Relaxed structures from a DFT study of the etch step (*O)3SiH + HF(g) + H2O(g) → (*O)3SiF + H2(g) + H2O(g) (HF replacing H, with H2O as the proton's relay) on α-cristobalite SiO2(101) with 4.9 Si-H per nm²

They can include metastable forms, forms that only their symmetry keeps from distorting, and reference structures, such as a clean host or a free molecule. Many lattices were held, and may come from another functional. Learned potentials proposed many of the starting structures, and made any amorphous part.

A slab (16 H, 56 O and 32 Si atoms), relaxed in r2SCAN+rVV10 with the first 40 atoms held:
104
Lattice="12.8567 0 0 -2.0524 12.6918 0 0 0 25" pbc="T T F"
H 7.08 2.814 6
H 3.353 5.987 6
H -0.375 9.16 6
H 8.755 12.333 6
H 1.73 0.184 6.474
H 10.859 3.357 6.474
H 7.132 6.53 6.474
H 3.405 9.703 6.474
O 5.86 1.102 7.332
O 2.133 4.275 7.332
O 11.262 7.448 7.332
O 7.535 10.621 7.332
Si 6.589 2.542 7.355
Si 2.862 5.715 7.355
Si -0.866 8.888 7.355
Si 8.264 12.061 7.355
Si 2.254 0.295 7.843
O 9.267 0.518 7.774
Si 11.383 3.467 7.843
O 5.539 3.691 7.774
Si 7.656 6.64 7.843
O 1.812 6.864 7.774
Si 3.929 9.813 7.843
O 10.941 10.037 7.774
O 0 2.816 7.898
O 9.129 5.989 7.898
O 5.402 9.162 7.898
O 1.675 12.335 7.898
Si 5.232 0.017 8.345
O 2.383 1.84 8.29
Si 1.505 3.19 8.345
O 11.512 5.013 8.29
Si 10.634 6.363 8.345
O 7.785 8.186 8.29
Si 6.907 9.536 8.345
O 4.058 11.358 8.29
O 7.806 2.577 8.414
O 4.078 5.75 8.414
O 0.351 8.923 8.414
O 9.481 12.096 8.414
Si 9.104 1.72 8.845
Si 5.377 4.893 8.845
Si 1.649 8.065 8.845
Si 10.779 11.239 8.845
O 10.409 2.674 8.867
O 6.682 5.846 8.867
O 2.954 9.019 8.867
O -0.773 12.192 8.867
O 5.263 0.642 9.836
O 1.536 3.814 9.837
O 10.666 6.988 9.837
O 6.939 10.161 9.836
O 8.898 1.128 10.33
O 5.169 4.3 10.33
O 1.442 7.473 10.33
O 10.573 10.647 10.331
Si 4.69 0.368 11.319
O 0.209 2.11 11.318
Si 0.963 3.54 11.319
O 9.339 5.284 11.318
Si 10.094 6.714 11.319
O 5.612 8.457 11.317
Si 6.366 9.887 11.319
O 1.883 11.63 11.318
O 3.651 1.535 11.723
O -0.077 4.707 11.724
O 9.053 7.881 11.723
O 5.326 11.053 11.724
Si 9.497 1.283 11.823
Si 5.77 4.456 11.822
Si 2.043 7.629 11.823
Si -1.685 10.802 11.824
O 10.963 0.612 11.911
O 7.236 3.785 11.907
O 3.509 6.958 11.909
O -0.219 10.131 11.911
O 5.919 6.009 12.25
O 2.191 9.182 12.25
Si 12.472 1.007 12.347
O 9.645 2.836 12.251
Si 8.745 4.18 12.345
Si 5.018 7.353 12.345
Si 1.291 10.525 12.346
O -1.537 12.355 12.253
O 5.888 0.394 12.406
O 2.161 3.567 12.406
O 11.291 6.74 12.406
O 7.563 9.913 12.406
O 8.502 0.519 12.837
Si 3.482 2.721 12.822
O 4.775 3.692 12.837
Si -0.246 5.893 12.821
O 1.049 6.864 12.837
Si 8.883 9.066 12.822
O 10.177 10.037 12.838
Si 5.155 12.239 12.822
H 12.517 1.527 13.721
H 8.788 4.7 13.719
H 5.063 7.872 13.719
H 1.336 11.044 13.721
H 3.305 2.173 14.169
H -0.42 5.346 14.169
H 8.707 8.518 14.169
H 4.98 11.691 14.169

A slab (1 F, 19 H, 57 O and 32 Si atoms), relaxed in r2SCAN+rVV10 with the first 40 atoms held:
109
Lattice="12.8567 0 0 -2.0524 12.6918 0 0 0 25" pbc="T T F"
H 7.08 2.814 6
H 3.353 5.987 6
H -0.375 9.16 6
H 8.755 12.333 6
H 1.73 0.184 6.474
H 10.859 3.357 6.474
H 7.132 6.53 6.474
H 3.405 9.703 6.474
O 5.86 1.102 7.332
O 2.133 4.275 7.332
O 11.262 7.448 7.332
O 7.535 10.621 7.332
Si 6.589 2.542 7.355
Si 2.862 5.715 7.355
Si -0.866 8.888 7.355
Si 8.264 12.061 7.355
Si 2.254 0.295 7.843
O 9.267 0.518 7.774
Si 11.383 3.467 7.843
O 5.539 3.691 7.774
Si 7.656 6.64 7.843
O 1.812 6.864 7.774
Si 3.929 9.813 7.843
O 10.941 10.037 7.774
O 0 2.816 7.898
O 9.129 5.989 7.898
O 5.402 9.162 7.898
O 1.675 12.335 7.898
Si 5.232 0.017 8.345
O 2.383 1.84 8.29
Si 1.505 3.19 8.345
O 11.512 5.013 8.29
Si 10.634 6.363 8.345
O 7.785 8.186 8.29
Si 6.907 9.536 8.345
O 4.058 11.358 8.29
O 7.806 2.577 8.414
O 4.078 5.75 8.414
O 0.351 8.923 8.414
O 9.481 12.096 8.414
Si 9.105 1.721 8.847
Si 5.377 4.893 8.847
Si 1.649 8.066 8.845
Si 10.779 11.238 8.845
O 10.411 2.672 8.866
O 6.681 5.847 8.867
O 2.954 9.02 8.867
O -0.772 12.192 8.867
O 5.269 0.636 9.84
O 1.537 3.811 9.838
O 10.669 6.995 9.833
O 6.933 10.157 9.839
O 8.899 1.133 10.333
O 5.166 4.302 10.333
O 1.44 7.472 10.329
O 10.572 10.644 10.329
Si 4.683 0.344 11.312
O 0.222 2.093 11.319
Si 0.958 3.531 11.317
O 9.36 5.251 11.275
Si 10.089 6.69 11.309
O 5.605 8.43 11.297
Si 6.359 9.86 11.316
O 1.875 11.608 11.297
O 3.638 1.506 11.721
O -0.081 4.691 11.729
O 9.04 7.849 11.723
O 5.305 11.015 11.733
Si 9.497 1.287 11.829
Si 5.787 4.447 11.821
Si 2.035 7.616 11.824
Si -1.696 10.789 11.826
O 10.962 0.609 11.91
O 7.254 3.793 11.883
O 3.499 6.944 11.913
O -0.228 10.118 11.919
O 9.648 2.83 12.269
O 5.906 5.995 12.269
Si 5.011 7.341 12.343
O 2.184 9.169 12.259
Si 1.284 10.512 12.338
O -1.545 12.339 12.264
O 5.868 0.361 12.418
Si 12.47 0.997 12.35
O 2.165 3.561 12.401
Si 8.758 4.184 12.354
O 11.284 6.727 12.4
O 7.549 9.881 12.409
O 8.504 0.484 12.816
Si 3.485 2.716 12.789
O 4.794 3.655 12.827
Si -0.257 5.882 12.824
O 1.039 6.852 12.835
Si 8.875 9.036 12.821
O 10.164 10.016 12.829
Si 5.158 12.222 12.805
H 12.52 1.525 13.721
H 8.834 4.789 13.684
H 5.056 7.884 13.708
H 1.343 11.054 13.705
H 3.309 2.165 14.147
H -0.43 5.336 14.172
H 8.705 8.494 14.17
H 4.977 11.693 14.167
F 7.669 2.822 14.749
H 4.924 1.662 15.087
H 6.945 2.274 15.05
H 5.848 0.45 15.252
O 5.727 1.365 15.534

A slab (1 F, 19 H, 57 O and 32 Si atoms), relaxed in r2SCAN+rVV10 with the first 40 atoms held:
109
Lattice="12.8567 0 0 -2.0524 12.6918 0 0 0 25" pbc="T T F"
H 7.08 2.814 6
H 3.353 5.987 6
H -0.375 9.16 6
H 8.755 12.333 6
H 1.73 0.184 6.474
H 10.859 3.357 6.474
H 7.132 6.53 6.474
H 3.405 9.703 6.474
O 5.86 1.102 7.332
O 2.133 4.275 7.332
O 11.262 7.448 7.332
O 7.535 10.621 7.332
Si 6.589 2.542 7.355
Si 2.862 5.715 7.355
Si -0.866 8.888 7.355
Si 8.264 12.061 7.355
Si 2.254 0.295 7.843
O 9.267 0.518 7.774
Si 11.383 3.467 7.843
O 5.539 3.691 7.774
Si 7.656 6.64 7.843
O 1.812 6.864 7.774
Si 3.929 9.813 7.843
O 10.941 10.037 7.774
O 0 2.816 7.898
O 9.129 5.989 7.898
O 5.402 9.162 7.898
O 1.675 12.335 7.898
Si 5.232 0.017 8.345
O 2.383 1.84 8.29
Si 1.505 3.19 8.345
O 11.512 5.013 8.29
Si 10.634 6.363 8.345
O 7.785 8.186 8.29
Si 6.907 9.536 8.345
O 4.058 11.358 8.29
O 7.806 2.577 8.414
O 4.078 5.75 8.414
O 0.351 8.923 8.414
O 9.481 12.096 8.414
Si 9.105 1.721 8.844
Si 5.377 4.892 8.846
Si 1.65 8.065 8.846
Si 10.779 11.238 8.845
O 10.409 2.674 8.868
O 6.681 5.847 8.867
O 2.954 9.02 8.866
O -0.773 12.192 8.867
O 5.255 0.645 9.836
O 1.538 3.82 9.833
O 10.668 6.99 9.835
O 6.943 10.161 9.837
O 8.905 1.128 10.332
O 5.174 4.299 10.332
O 1.448 7.468 10.33
O 10.563 10.645 10.328
Si 4.686 0.378 11.323
O 0.235 2.113 11.326
Si 0.977 3.55 11.321
O 9.345 5.287 11.317
Si 10.1 6.717 11.319
O 5.621 8.457 11.325
Si 6.384 9.879 11.321
O 1.898 11.635 11.338
O 3.658 1.544 11.743
O -0.072 4.709 11.725
O 9.059 7.882 11.727
O 5.343 11.05 11.723
Si 9.524 1.293 11.817
Si 5.777 4.455 11.824
Si 2.051 7.631 11.822
Si -1.672 10.795 11.813
O 10.986 0.62 11.904
O 7.245 3.783 11.907
O 3.517 6.958 11.91
O -0.209 10.12 11.871
O 5.93 6.009 12.247
O 2.201 9.184 12.238
O -1.518 12.348 12.239
Si 12.5 1.003 12.347
O 9.658 2.842 12.251
Si 8.752 4.184 12.345
O 5.917 0.418 12.379
O 2.18 3.592 12.399
O 11.298 6.744 12.404
Si 5.025 7.349 12.351
O 7.58 9.919 12.406
Si 1.289 10.521 12.353
O 8.531 0.52 12.834
Si 3.486 2.733 12.841
O 4.79 3.695 12.846
Si -0.238 5.897 12.822
O 1.056 6.867 12.838
Si 8.899 9.069 12.826
O 10.195 10.036 12.837
Si 5.18 12.273 12.753
H 12.54 1.511 13.724
H 8.795 4.701 13.72
H 5.073 7.866 13.725
H 1.299 11.025 13.727
H 3.291 2.203 14.189
H -0.419 5.349 14.169
H 8.72 8.524 14.173
F 4.971 11.686 14.215
H 3.373 12.243 15.266
H 3.048 9.104 15.484
O 2.5 12.597 15.475
H 2.658 9.722 15.631
H 4.68 0.4 16.289

A slab (1 F, 19 H, 57 O and 32 Si atoms), relaxed in r2SCAN+rVV10 with the first 40 atoms held:
109
Lattice="12.8567 0 0 -2.0524 12.6918 0 0 0 25" pbc="T T F"
H 7.08 2.814 6
H 3.353 5.987 6
H -0.375 9.16 6
H 8.755 12.333 6
H 1.73 0.184 6.474
H 10.859 3.357 6.474
H 7.132 6.53 6.474
H 3.405 9.703 6.474
O 5.86 1.102 7.332
O 2.133 4.275 7.332
O 11.262 7.448 7.332
O 7.535 10.621 7.332
Si 6.589 2.542 7.355
Si 2.862 5.715 7.355
Si -0.866 8.888 7.355
Si 8.264 12.061 7.355
Si 2.254 0.295 7.843
O 9.267 0.518 7.774
Si 11.383 3.467 7.843
O 5.539 3.691 7.774
Si 7.656 6.64 7.843
O 1.812 6.864 7.774
Si 3.929 9.813 7.843
O 10.941 10.037 7.774
O 0 2.816 7.898
O 9.129 5.989 7.898
O 5.402 9.162 7.898
O 1.675 12.335 7.898
Si 5.232 0.017 8.345
O 2.383 1.84 8.29
Si 1.505 3.19 8.345
O 11.512 5.013 8.29
Si 10.634 6.363 8.345
O 7.785 8.186 8.29
Si 6.907 9.536 8.345
O 4.058 11.358 8.29
O 7.806 2.577 8.414
O 4.078 5.75 8.414
O 0.351 8.923 8.414
O 9.481 12.096 8.414
Si 9.104 1.72 8.844
Si 5.376 4.893 8.846
Si 1.65 8.065 8.846
Si 10.78 11.239 8.846
O 10.409 2.672 8.868
O 6.682 5.846 8.866
O 2.954 9.021 8.867
O -0.772 12.192 8.868
O 5.257 0.643 9.834
O 1.544 3.827 9.831
O 10.681 6.98 9.837
O 6.928 10.168 9.832
O 8.897 1.126 10.333
O 5.169 4.302 10.331
O 1.443 7.474 10.331
O 10.575 10.656 10.338
Si 4.705 0.384 11.327
O 0.213 2.121 11.289
Si 0.968 3.554 11.311
O 9.333 5.298 11.329
Si 10.105 6.719 11.319
O 5.612 8.464 11.325
Si 6.362 9.893 11.318
O 1.903 11.643 11.357
O 3.662 1.547 11.732
O -0.077 4.714 11.718
O 9.085 7.911 11.695
O 5.327 11.062 11.728
Si 9.502 1.295 11.819
Si 5.766 4.468 11.825
Si 2.046 7.63 11.824
Si -1.682 10.822 11.829
O 10.972 0.63 11.927
O 7.231 3.792 11.913
O 3.512 6.963 11.908
O -0.22 10.15 11.927
O 5.922 6.021 12.245
O 2.186 9.184 12.249
Si 12.488 1.039 12.341
O 9.632 2.843 12.253
O -1.538 12.374 12.264
O 5.929 0.438 12.385
O 2.157 3.57 12.404
Si 8.736 4.193 12.355
O 11.295 6.743 12.413
Si 5.019 7.362 12.36
O 7.582 9.931 12.377
Si 1.297 10.531 12.368
Si 3.481 2.734 12.829
O 4.769 3.711 12.842
Si -0.241 5.894 12.826
O 1.051 6.865 12.837
Si 8.882 9.068 12.813
Si 5.158 12.242 12.831
O 8.552 0.483 12.854
O 10.158 10.088 12.859
H 12.543 1.577 13.707
H 8.784 4.704 13.73
H 5.06 7.878 13.732
H 1.337 11.032 13.748
H 7.954 12.285 14.079
H 3.302 2.188 14.176
H -0.415 5.338 14.17
H 8.718 8.504 14.151
H 4.965 11.714 14.18
H 9.208 11.425 14.287
O 8.464 11.823 14.761
H 7.419 10.686 15.25
F 6.754 10.024 15.428

A slab (1 F, 19 H, 57 O and 32 Si atoms), relaxed in r2SCAN+rVV10 with the first 40 atoms held:
109
Lattice="12.8567 0 0 -2.0524 12.6918 0 0 0 25" pbc="T T F"
H 7.08 2.814 6
H 3.353 5.987 6
H -0.375 9.16 6
H 8.755 12.333 6
H 1.73 0.184 6.474
H 10.859 3.357 6.474
H 7.132 6.53 6.474
H 3.405 9.703 6.474
O 5.86 1.102 7.332
O 2.133 4.275 7.332
O 11.262 7.448 7.332
O 7.535 10.621 7.332
Si 6.589 2.542 7.355
Si 2.862 5.715 7.355
Si -0.866 8.888 7.355
Si 8.264 12.061 7.355
Si 2.254 0.295 7.843
O 9.267 0.518 7.774
Si 11.383 3.467 7.843
O 5.539 3.691 7.774
Si 7.656 6.64 7.843
O 1.812 6.864 7.774
Si 3.929 9.813 7.843
O 10.941 10.037 7.774
O 0 2.816 7.898
O 9.129 5.989 7.898
O 5.402 9.162 7.898
O 1.675 12.335 7.898
Si 5.232 0.017 8.345
O 2.383 1.84 8.29
Si 1.505 3.19 8.345
O 11.512 5.013 8.29
Si 10.634 6.363 8.345
O 7.785 8.186 8.29
Si 6.907 9.536 8.345
O 4.058 11.358 8.29
O 7.806 2.577 8.414
O 4.078 5.75 8.414
O 0.351 8.923 8.414
O 9.481 12.096 8.414
Si 9.104 1.721 8.842
Si 5.377 4.893 8.845
Si 1.65 8.066 8.845
Si 10.779 11.238 8.846
O 10.409 2.673 8.869
O 6.682 5.846 8.868
O 2.955 9.02 8.867
O -0.773 12.192 8.866
O 5.271 0.648 9.834
O 1.536 3.804 9.84
O 10.66 6.993 9.835
O 6.944 10.158 9.836
O 8.889 1.137 10.334
O 5.172 4.294 10.328
O 1.448 7.469 10.328
O 10.57 10.642 10.327
Si 4.718 0.354 11.32
O 0.256 2.06 11.327
Si 0.981 3.504 11.326
O 9.376 5.245 11.291
Si 10.102 6.694 11.32
O 5.648 8.447 11.34
Si 6.41 9.873 11.33
O 1.953 11.598 11.314
O 3.665 1.498 11.748
O -0.073 4.655 11.744
O 5.372 11.044 11.742
Si 9.525 1.281 11.807
Si 5.783 4.439 11.817
Si 2.062 7.606 11.817
O 9.035 7.816 11.765
O -0.174 10.121 11.841
Si -1.657 10.761 11.813
O 10.983 0.611 11.874
O 7.253 3.769 11.888
O 3.533 6.942 11.883
O 9.656 2.82 12.291
Si 8.758 4.173 12.331
O 5.934 5.988 12.255
Si 5.036 7.335 12.348
O 2.213 9.153 12.265
Si 1.319 10.503 12.33
O -1.528 12.308 12.267
O 5.931 0.397 12.393
Si 12.493 0.963 12.359
O 2.189 3.552 12.401
O 11.313 6.712 12.392
O 7.622 9.911 12.392
Si 3.5 2.7 12.83
O 4.804 3.66 12.834
Si -0.23 5.864 12.818
O 1.075 6.822 12.824
Si 8.916 9.037 12.843
O 10.263 9.92 12.81
Si 5.181 12.231 12.824
O 8.532 0.527 12.855
H 12.526 1.523 13.716
H 8.788 4.712 13.7
H 5.058 7.842 13.727
H 1.333 11.03 13.702
H 3.321 2.17 14.184
H -0.41 5.336 14.174
H 8.714 8.516 14.196
H 5.012 11.713 14.185
H 9.147 1.022 14.594
F 9.261 11.883 14.636
H 8.686 12.561 14.995
O 9.702 1.006 15.393
H 10.085 1.886 15.469

A slab (1 F, 19 H, 57 O and 32 Si atoms), relaxed in r2SCAN+rVV10 with the first 40 atoms held:
109
Lattice="12.8567 0 0 -2.0524 12.6918 0 0 0 25" pbc="T T F"
H 7.08 2.814 6
H 3.353 5.987 6
H -0.375 9.16 6
H 8.755 12.333 6
H 1.73 0.184 6.474
H 10.859 3.357 6.474
H 7.132 6.53 6.474
H 3.405 9.703 6.474
O 5.86 1.102 7.332
O 2.133 4.275 7.332
O 11.262 7.448 7.332
O 7.535 10.621 7.332
Si 6.589 2.542 7.355
Si 2.862 5.715 7.355
Si -0.866 8.888 7.355
Si 8.264 12.061 7.355
Si 2.254 0.295 7.843
O 9.267 0.518 7.774
Si 11.383 3.467 7.843
O 5.539 3.691 7.774
Si 7.656 6.64 7.843
O 1.812 6.864 7.774
Si 3.929 9.813 7.843
O 10.941 10.037 7.774
O 0 2.816 7.898
O 9.129 5.989 7.898
O 5.402 9.162 7.898
O 1.675 12.335 7.898
Si 5.232 0.017 8.345
O 2.383 1.84 8.29
Si 1.505 3.19 8.345
O 11.512 5.013 8.29
Si 10.634 6.363 8.345
O 7.785 8.186 8.29
Si 6.907 9.536 8.345
O 4.058 11.358 8.29
O 7.806 2.577 8.414
O 4.078 5.75 8.414
O 0.351 8.923 8.414
O 9.481 12.096 8.414
Si 9.104 1.719 8.846
Si 5.377 4.893 8.843
Si 1.65 8.066 8.845
Si 10.779 11.239 8.844
O 10.41 2.673 8.866
O 6.681 5.845 8.869
O 2.954 9.02 8.867
O -0.773 12.193 8.867
O 5.27 0.638 9.837
O 1.543 3.824 9.833
O 10.663 6.978 9.84
O 6.933 10.168 9.834
O 8.894 1.126 10.328
O 5.168 4.301 10.334
O 1.447 7.471 10.33
O 10.576 10.644 10.328
Si 4.729 0.362 11.329
O 0.267 2.092 11.318
Si 0.98 3.539 11.316
O 9.365 5.249 11.327
Si 10.097 6.688 11.324
O 5.625 8.439 11.294
Si 6.366 9.879 11.317
O 1.908 11.632 11.345
O 3.692 1.539 11.732
O -0.069 4.688 11.737
O 9.052 7.849 11.733
O 5.306 11.015 11.749
O 11 0.609 11.849
Si 9.52 1.257 11.814
Si 5.798 4.467 11.81
Si 2.05 7.621 11.822
Si -1.674 10.786 11.819
O 7.25 3.787 11.904
O 3.517 6.949 11.905
O -0.203 10.121 11.892
Si 12.495 0.992 12.332
O 9.655 2.805 12.259
O 5.929 6.011 12.261
Si 5.026 7.357 12.337
O 2.201 9.172 12.256
O -1.518 12.336 12.26
O 5.934 0.403 12.402
O 2.193 3.584 12.391
Si 8.765 4.151 12.371
O 11.304 6.733 12.403
O 7.573 9.896 12.394
Si 1.3 10.516 12.352
O 8.576 0.426 12.813
Si 3.499 2.728 12.809
Si -0.239 5.885 12.826
O 1.062 6.849 12.836
Si 8.889 9.048 12.818
O 10.191 10.011 12.827
Si 5.184 12.224 12.838
O 4.797 3.714 12.857
H 12.514 1.515 13.705
H 8.814 4.704 13.727
H 5.067 7.888 13.706
H 1.326 11.023 13.731
H 3.33 2.207 14.171
H -0.412 5.344 14.176
H 8.711 8.516 14.171
H 4.988 11.692 14.188
H 5.356 3.999 14.633
F 7.68 2.365 14.733
H 7.041 2.994 15.072
O 5.908 4.045 15.434
H 5.344 3.766 16.161

A slab (1 F, 19 H, 57 O and 32 Si atoms), relaxed in r2SCAN+rVV10 with the first 40 atoms held:
109
Lattice="12.8567 0 0 -2.0524 12.6918 0 0 0 25" pbc="T T F"
H 7.08 2.814 6
H 3.353 5.987 6
H -0.375 9.16 6
H 8.755 12.333 6
H 1.73 0.184 6.474
H 10.859 3.357 6.474
H 7.132 6.53 6.474
H 3.405 9.703 6.474
O 5.86 1.102 7.332
O 2.133 4.275 7.332
O 11.262 7.448 7.332
O 7.535 10.621 7.332
Si 6.589 2.542 7.355
Si 2.862 5.715 7.355
Si -0.866 8.888 7.355
Si 8.264 12.061 7.355
Si 2.254 0.295 7.843
O 9.267 0.518 7.774
Si 11.383 3.467 7.843
O 5.539 3.691 7.774
Si 7.656 6.64 7.843
O 1.812 6.864 7.774
Si 3.929 9.813 7.843
O 10.941 10.037 7.774
O 0 2.816 7.898
O 9.129 5.989 7.898
O 5.402 9.162 7.898
O 1.675 12.335 7.898
Si 5.232 0.017 8.345
O 2.383 1.84 8.29
Si 1.505 3.19 8.345
O 11.512 5.013 8.29
Si 10.634 6.363 8.345
O 7.785 8.186 8.29
Si 6.907 9.536 8.345
O 4.058 11.358 8.29
O 7.806 2.577 8.414
O 4.078 5.75 8.414
O 0.351 8.923 8.414
O 9.481 12.096 8.414
Si 9.104 1.721 8.843
Si 5.376 4.892 8.843
Si 1.649 8.063 8.847
Si 10.781 11.24 8.843
O 10.409 2.674 8.867
O 6.68 5.847 8.866
O 2.953 9.02 8.865
O -0.773 12.194 8.867
O 5.252 0.646 9.832
O 1.534 3.82 9.834
O 10.675 6.99 9.834
O 6.943 10.144 9.854
O 8.899 1.127 10.327
O 5.168 4.282 10.32
O 1.447 7.454 10.325
O 10.577 10.65 10.329
Si 4.669 0.395 11.316
O 0.19 2.14 11.321
Si 0.952 3.567 11.317
O 9.302 5.309 11.301
Si 10.081 6.724 11.307
O 5.545 8.483 11.317
Si 6.333 9.891 11.327
O 1.856 11.664 11.341
O 3.64 1.576 11.706
O -0.086 4.74 11.709
O 9.048 7.912 11.682
O 5.337 11.091 11.738
Si 9.499 1.307 11.817
Si 5.763 4.462 11.812
Si 2.03 7.641 11.824
Si -1.688 10.823 11.824
O 10.958 0.625 11.921
O 7.226 3.782 11.918
O 3.485 6.948 11.943
O -0.233 10.144 11.942
O 9.654 2.865 12.222
O 5.922 6.024 12.192
O 2.185 9.202 12.192
O -1.539 12.379 12.24
Si 12.47 1.028 12.347
Si 8.735 4.196 12.335
Si 5 7.349 12.346
O 5.881 0.442 12.386
O 2.143 3.594 12.41
O 11.254 6.744 12.417
Si 1.289 10.536 12.364
O 7.498 9.863 12.475
O 8.498 0.563 12.84
Si 3.468 2.75 12.817
O 4.76 3.725 12.837
Si -0.264 5.915 12.821
O 1.011 6.905 12.836
Si 8.884 9.062 12.809
O 10.134 10.084 12.824
Si 5.142 12.294 12.817
H 12.519 1.54 13.724
H 8.793 4.713 13.709
H 5.1 7.829 13.725
H 1.346 11.03 13.744
H 3.296 2.191 14.16
H -0.432 5.352 14.163
H 8.75 8.492 14.153
H 4.963 11.781 14.173
H 6.643 9.784 14.444
F 3.65 9.647 15.002
H 4.592 9.635 15.145
O 6.222 9.67 15.309
H 6.499 10.434 15.826

A slab (1 F, 15 H, 56 O and 32 Si atoms), relaxed in r2SCAN+rVV10 with the first 40 atoms held:
104
Lattice="12.8567 0 0 -2.0524 12.6918 0 0 0 25" pbc="T T F"
H 7.08 2.814 6
H 3.353 5.987 6
H -0.375 9.16 6
H 8.755 12.333 6
H 1.73 0.184 6.474
H 10.859 3.357 6.474
H 7.132 6.53 6.474
H 3.405 9.703 6.474
O 5.86 1.102 7.332
O 2.133 4.275 7.332
O 11.262 7.448 7.332
O 7.535 10.621 7.332
Si 6.589 2.542 7.355
Si 2.862 5.715 7.355
Si -0.866 8.888 7.355
Si 8.264 12.061 7.355
Si 2.254 0.295 7.843
O 9.267 0.518 7.774
Si 11.383 3.467 7.843
O 5.539 3.691 7.774
Si 7.656 6.64 7.843
O 1.812 6.864 7.774
Si 3.929 9.813 7.843
O 10.941 10.037 7.774
O 0 2.816 7.898
O 9.129 5.989 7.898
O 5.402 9.162 7.898
O 1.675 12.335 7.898
Si 5.232 0.017 8.345
O 2.383 1.84 8.29
Si 1.505 3.19 8.345
O 11.512 5.013 8.29
Si 10.634 6.363 8.345
O 7.785 8.186 8.29
Si 6.907 9.536 8.345
O 4.058 11.358 8.29
O 7.806 2.577 8.414
O 4.078 5.75 8.414
O 0.351 8.923 8.414
O 9.481 12.096 8.414
Si 9.104 1.72 8.845
Si 5.377 4.893 8.845
Si 1.65 8.066 8.845
Si 10.779 11.238 8.845
O 10.409 2.673 8.867
O 6.681 5.847 8.867
O 2.955 9.02 8.867
O -0.773 12.192 8.867
O 5.261 0.644 9.836
O 1.538 3.817 9.835
O 10.667 6.989 9.836
O 6.94 10.16 9.836
O 8.899 1.128 10.332
O 5.17 4.299 10.33
O 1.446 7.471 10.33
O 10.573 10.646 10.33
Si 4.69 0.375 11.319
O 0.221 2.112 11.32
Si 0.968 3.546 11.319
O 9.341 5.287 11.319
Si 10.095 6.718 11.32
O 5.613 8.462 11.327
Si 6.375 9.886 11.321
O 1.896 11.633 11.331
O 3.654 1.54 11.729
O -0.075 4.71 11.723
O 9.056 7.884 11.725
O 5.334 11.059 11.716
Si 9.509 1.29 11.821
Si 5.773 4.459 11.821
Si 2.047 7.629 11.822
Si -1.678 10.801 11.821
O 10.972 0.617 11.907
O 7.239 3.785 11.907
O 3.513 6.957 11.908
O -0.211 10.132 11.899
O 5.924 6.012 12.246
O 2.197 9.182 12.246
O -1.529 12.355 12.247
Si 12.483 1.007 12.346
O 9.649 2.84 12.253
Si 8.746 4.184 12.347
O 5.902 0.412 12.394
O 2.168 3.579 12.403
O 11.294 6.744 12.404
Si 5.021 7.353 12.353
O 7.573 9.922 12.403
Si 1.296 10.524 12.351
O 8.514 0.52 12.835
Si 3.484 2.73 12.826
O 4.78 3.697 12.839
Si -0.244 5.896 12.822
O 1.051 6.866 12.836
Si 8.89 9.071 12.825
O 10.187 10.038 12.838
Si 5.168 12.262 12.774
H 12.526 1.525 13.72
H 8.789 4.702 13.721
H 5.064 7.867 13.728
H 1.333 11.036 13.728
H 3.305 2.184 14.173
H -0.421 5.348 14.169
H 8.712 8.524 14.172
F 4.964 11.662 14.217
